Relaxed structures: R-3m Bi2Se3(0001) on P63mc InN(0001)A

3 cells of Bi2Se3(0001) on 4 of InN(0001)A, with [1-100] along [11-20]; the film is strained by −1.4% and −1.4% in the plane and +1.6% along its normal. The learned potential PET-MAD placed the film on the substrate, for up to three pairs of terminations. DFT then relaxed up to 6 Å on each side of the interface, with the rest of the substrate held and the rest of the film rigid, and the same atoms of each slab alone.

The strained slab of R-3m Bi2Se3(0001) alone (18 Bi and 27 Se atoms), relaxed in r2SCAN+rVV10:
45
Lattice="7.0808 0 0 -3.5404 6.1322 0 0 0 40.32" pbc="T T F"
Se 4.322 1.444 6.761
Se 0.781 3.488 6.761
Se -2.759 5.532 6.761
Bi -0.401 1.446 8.332
Bi 3.139 3.49 8.332
Bi -0.401 5.534 8.332
Se 1.962 1.445 10.29
Se -1.578 3.489 10.29
Se 1.962 5.534 10.29
Bi 4.32 1.448 12.235
Bi 0.779 3.491 12.235
Bi -2.761 5.536 12.235
Se -0.402 1.448 13.824
Se 3.139 3.492 13.824
Se -0.402 5.536 13.824
Se 1.962 1.447 16.608
Se -1.578 3.491 16.608
Se 1.962 5.535 16.608
Bi 4.324 1.447 18.197
Bi 0.783 3.491 18.197
Bi -2.757 5.535 18.197
Se -0.4 1.446 20.16
Se 3.141 3.49 20.16
Se -0.4 5.534 20.16
Bi 1.96 1.448 22.124
Bi -1.581 3.491 22.124
Bi 1.959 5.536 22.124
Se 4.319 1.448 23.714
Se 0.778 3.492 23.714
Se -2.762 5.536 23.714
Se -0.398 1.447 26.498
Se 3.143 3.491 26.498
Se -0.398 5.535 26.498
Bi 1.963 1.447 28.087
Bi -1.577 3.491 28.087
Bi 1.963 5.535 28.087
Se 4.325 1.45 30.03
Se 0.785 3.494 30.03
Se -2.755 5.538 30.03
Bi -0.396 1.453 31.989
Bi 3.145 3.497 31.989
Bi -0.396 5.541 31.989
Se 1.965 1.454 33.559
Se -1.575 3.498 33.559
Se 1.965 5.542 33.559

The interface (18 Bi, 32 In, 32 N and 27 Se atoms), relaxed in r2SCAN+rVV10:
109
Lattice="7.0808 0 0 -3.5404 6.1322 0 0 0 67.2" pbc="T T F"
In 5.3 1.017 7.481
N 5.31 1.019 9.672
N 1.77 1.018 9.886
N -0.001 4.084 9.881
N 3.542 4.084 9.886
In 0.01 2.048 10.349
In -1.77 5.106 10.294
In 3.529 2.047 10.352
In 1.77 5.094 10.351
N -0.009 2.038 12.55
N -1.771 5.11 12.536
N 3.55 2.038 12.552
N 1.77 5.12 12.551
In 1.77 1.017 13.169
In 5.311 1.021 13.201
In -0.004 4.089 13.169
In 3.544 4.089 13.169
N 1.77 1.022 15.358
N 5.311 1.022 15.358
N 0 4.088 15.358
N 3.54 4.088 15.358
In 0 2.044 16.052
In 3.54 2.044 16.052
In -1.77 5.11 16.052
In 1.77 5.11 16.052
N 0 2.044 18.219
N 3.54 2.044 18.219
N -1.77 5.11 18.219
N 1.77 5.11 18.219
In 1.77 1.022 18.914
In 5.311 1.022 18.914
In 0 4.088 18.914
In 3.54 4.088 18.914
N 1.77 1.022 21.081
N 5.311 1.022 21.081
N 0 4.088 21.081
N 3.54 4.088 21.081
In 0 2.044 21.775
In 3.54 2.044 21.775
In -1.77 5.11 21.775
In 1.77 5.11 21.775
N 0 2.044 23.942
N 3.54 2.044 23.942
N -1.77 5.11 23.942
N 1.77 5.11 23.942
In 1.77 1.022 24.637
In 5.311 1.022 24.637
In 0 4.088 24.637
In 3.54 4.088 24.637
N 1.744 1.027 26.814
N 5.314 1.021 26.777
N 0.025 4.107 26.814
N 3.553 4.058 26.814
In -1.766 5.108 27.419
In 3.556 1.995 27.518
In -0.043 2.055 27.519
In 1.809 5.143 27.516
N 3.498 1.954 29.67
N -0.043 2.129 29.67
N -1.763 5.107 29.672
N 1.877 5.108 29.666
In 1.675 1.053 30.101
In 3.569 3.981 30.094
In 0.086 4.158 30.099
Se 0.682 0.928 32.901
Se 4.199 3.004 32.884
Se 0.64 5.007 32.9
Bi 3.002 0.928 34.496
Bi -0.521 2.994 34.497
Bi 3.038 4.993 34.505
Se 5.379 0.931 36.449
Se 1.839 2.975 36.392
Se -1.703 5.022 36.378
Bi 0.658 0.93 38.388
Bi 4.198 2.974 38.388
Bi 0.658 5.018 38.388
Se 3.017 0.93 39.978
Se -0.523 2.974 39.978
Se 3.017 5.019 39.978
Se 5.382 0.93 42.762
Se 1.841 2.974 42.762
Se -1.699 5.018 42.762
Bi 0.662 0.93 44.351
Bi 4.202 2.974 44.351
Bi 0.662 5.018 44.351
Se 3.02 0.929 46.314
Se -0.521 2.973 46.314
Se 3.02 5.017 46.314
Bi 5.379 0.93 48.278
Bi 1.838 2.974 48.278
Bi -1.702 5.018 48.278
Se 0.657 0.93 49.868
Se 4.197 2.974 49.868
Se 0.657 5.019 49.868
Se 3.021 0.93 52.652
Se -0.519 2.974 52.652
Se 3.021 5.018 52.652
Bi 5.382 0.93 54.24
Bi 1.842 2.974 54.24
Bi -1.698 5.018 54.24
Se 0.664 0.932 56.184
Se 4.204 2.976 56.184
Se 0.664 5.02 56.184
Bi 3.023 0.936 58.143
Bi -0.517 2.98 58.143
Bi 3.023 5.024 58.143
Se 5.384 0.937 59.713
Se 1.844 2.981 59.713
Se -1.697 5.025 59.713
